Relaxed structures: I4/mmm In(110) on Cmcm ScGe2(010)

5 cells of In(110) on 4 of ScGe2(010), with [3-3-1] along [001]; the film is strained by +3.8% and +2.0% in the plane and −4.5% along its normal. The learned potential PET-MAD placed the film on the substrate, for up to three pairs of terminations. DFT then relaxed up to 6 Å on each side of the interface, with the rest of the substrate held and the rest of the film rigid, and the same atoms of each slab alone.

The interface (Ge32In25Sc16), relaxed in r2SCAN+rVV10:
73
Lattice="7.5549 0 0 0 7.7362 0 0 0 38.4" pbc="T T F"
Sc 2.828 0.001 7.335
Sc 6.605 0.001 7.335
Sc 2.828 3.869 7.335
Sc 6.605 3.869 7.335
Ge 0.939 1.934 7.553
Ge 4.716 1.934 7.553
Ge 0.939 5.802 7.553
Ge 4.716 5.802 7.553
Ge 2.831 1.93 9.386
Ge 6.609 1.93 9.386
Ge 2.831 5.799 9.386
Ge 6.609 5.799 9.386
Sc 0.942 3.862 10.12
Sc 4.719 3.862 10.12
Sc 0.942 7.731 10.12
Sc 4.719 7.731 10.12
Ge 2.833 0 12.312
Ge 6.611 0 12.312
Ge 0.944 1.934 12.271
Ge 4.722 1.934 12.271
Ge 2.833 3.868 12.312
Ge 6.611 3.868 12.312
Ge 0.944 5.802 12.271
Ge 4.722 5.802 12.271
Sc 2.833 1.934 14.496
Sc 6.611 1.934 14.496
Sc 2.833 5.802 14.496
Sc 6.611 5.802 14.496
Ge 0.944 0 15.187
Ge 4.722 0 15.187
Ge 0.944 3.868 15.187
Ge 4.722 3.868 15.187
Ge 2.841 3.874 16.858
Ge 6.606 3.871 16.875
Ge 2.832 7.731 16.861
Ge 6.609 7.732 16.892
Sc 0.953 1.948 17.574
Sc 4.718 1.939 17.592
Sc 0.944 5.787 17.607
Sc 4.716 5.798 17.641
Ge 0.965 0.01 19.605
Ge 4.748 0.027 19.704
Ge 6.639 1.95 19.727
Ge 4.681 3.847 19.744
Ge 0.973 3.862 19.714
Ge 2.837 1.953 19.79
Ge 2.807 5.817 19.811
Ge 6.599 5.794 19.838
In 6.846 7.724 22.002
In 3.723 1.243 22.308
In 0.672 3.026 22.314
In 5.339 4.562 22.325
In 2.389 6.023 22.48
In 1.435 0.63 24.448
In 5.97 2.203 24.464
In 3.013 3.641 24.491
In 0.044 5.296 24.518
In 4.642 6.838 24.509
In 3.777 1.405 26.819
In 0.755 2.953 26.819
In 5.288 4.5 26.819
In 2.266 6.047 26.819
In 6.799 7.594 26.819
In 1.512 0.626 29.048
In 6.045 2.174 29.048
In 3.023 3.721 29.048
In 0.001 5.268 29.048
In 4.534 6.815 29.048
In 3.779 1.404 31.278
In 0.757 2.951 31.278
In 5.29 4.499 31.278
In 2.268 6.046 31.278
In 6.801 7.593 31.278

The strained slab of I4/mmm In(110) alone (In25), relaxed in r2SCAN+rVV10:
25
Lattice="7.5549 0 0 0 7.7362 0 0 0 22.4" pbc="T T F"
In 3.784 1.4 6.505
In 0.768 2.941 6.495
In 5.317 4.521 6.494
In 2.297 6.057 6.505
In 6.824 7.595 6.506
In 1.527 0.63 8.898
In 6.056 2.184 8.872
In 3.045 3.726 8.868
In 0.03 5.263 8.88
In 4.562 6.823 8.894
In 3.795 1.408 11.21
In 0.773 2.955 11.21
In 5.306 4.503 11.21
In 2.284 6.05 11.21
In 6.817 7.597 11.21
In 1.529 0.629 13.439
In 6.062 2.176 13.439
In 3.04 3.723 13.439
In 0.018 5.271 13.439
In 4.551 6.818 13.439
In 3.796 1.407 15.669
In 0.774 2.954 15.669
In 5.307 4.501 15.669
In 2.285 6.048 15.669
In 6.818 7.596 15.669

The interface (Ge32In25Sc16), relaxed in r2SCAN+rVV10:
73
Lattice="7.5549 0 0 0 7.7362 0 0 0 38.4" pbc="T T F"
Ge 2.838 0.009 7.237
Ge 6.616 0.009 7.237
Ge 0.943 1.933 7.229
Ge 4.72 1.933 7.229
Ge 2.838 3.877 7.237
Ge 6.616 3.877 7.237
Ge 0.943 5.801 7.229
Ge 4.72 5.801 7.229
Sc 2.832 1.933 9.505
Sc 6.609 1.933 9.505
Sc 2.832 5.801 9.505
Sc 6.609 5.801 9.505
Ge 0.945 0 10.091
Ge 4.723 0 10.091
Ge 0.945 3.868 10.091
Ge 4.723 3.868 10.091
Ge 2.833 0 11.807
Ge 6.611 0 11.807
Ge 2.833 3.868 11.807
Ge 6.611 3.868 11.807
Sc 0.944 1.934 12.498
Sc 4.722 1.934 12.498
Sc 0.944 5.802 12.498
Sc 4.722 5.802 12.498
Ge 0.944 0 14.682
Ge 4.722 0 14.682
Ge 2.833 1.934 14.723
Ge 6.611 1.934 14.723
Ge 0.944 3.868 14.682
Ge 4.722 3.868 14.682
Ge 2.833 5.802 14.723
Ge 6.611 5.802 14.723
Sc 2.827 0.008 16.915
Sc 6.6 0.015 16.899
Sc 2.817 3.845 16.904
Sc 6.596 3.842 16.893
Ge 0.913 5.799 17.511
Ge 4.722 5.791 17.548
Ge 0.937 1.935 17.603
Ge 4.707 1.928 17.593
Ge 6.598 1.938 19.34
Ge 2.804 5.791 19.287
Ge 6.607 5.792 19.309
Ge 2.822 1.937 19.406
Sc 0.931 0.005 19.817
Sc 0.907 3.877 19.834
Sc 4.697 3.863 19.809
Sc 4.739 7.713 19.798
In 4.3 1.666 22.218
In 3.158 6.218 22.153
In 1.172 2.129 22.322
In 6.329 4.242 22.292
In 6.801 7.412 22.285
In 0.893 5.233 24.349
In 3.68 3.736 24.415
In 2.275 0.515 24.762
In 6.637 2.01 24.752
In 5.324 6.543 24.79
In 4.5 1.204 27.026
In 1.478 2.751 27.026
In 6.011 4.298 27.026
In 2.989 5.846 27.026
In 7.522 7.393 27.026
In 2.235 0.425 29.255
In 6.768 1.972 29.255
In 3.746 3.519 29.255
In 0.724 5.067 29.255
In 5.257 6.614 29.255
In 4.501 1.203 31.485
In 1.479 2.75 31.485
In 6.012 4.297 31.485
In 2.99 5.844 31.485
In 7.523 7.392 31.485
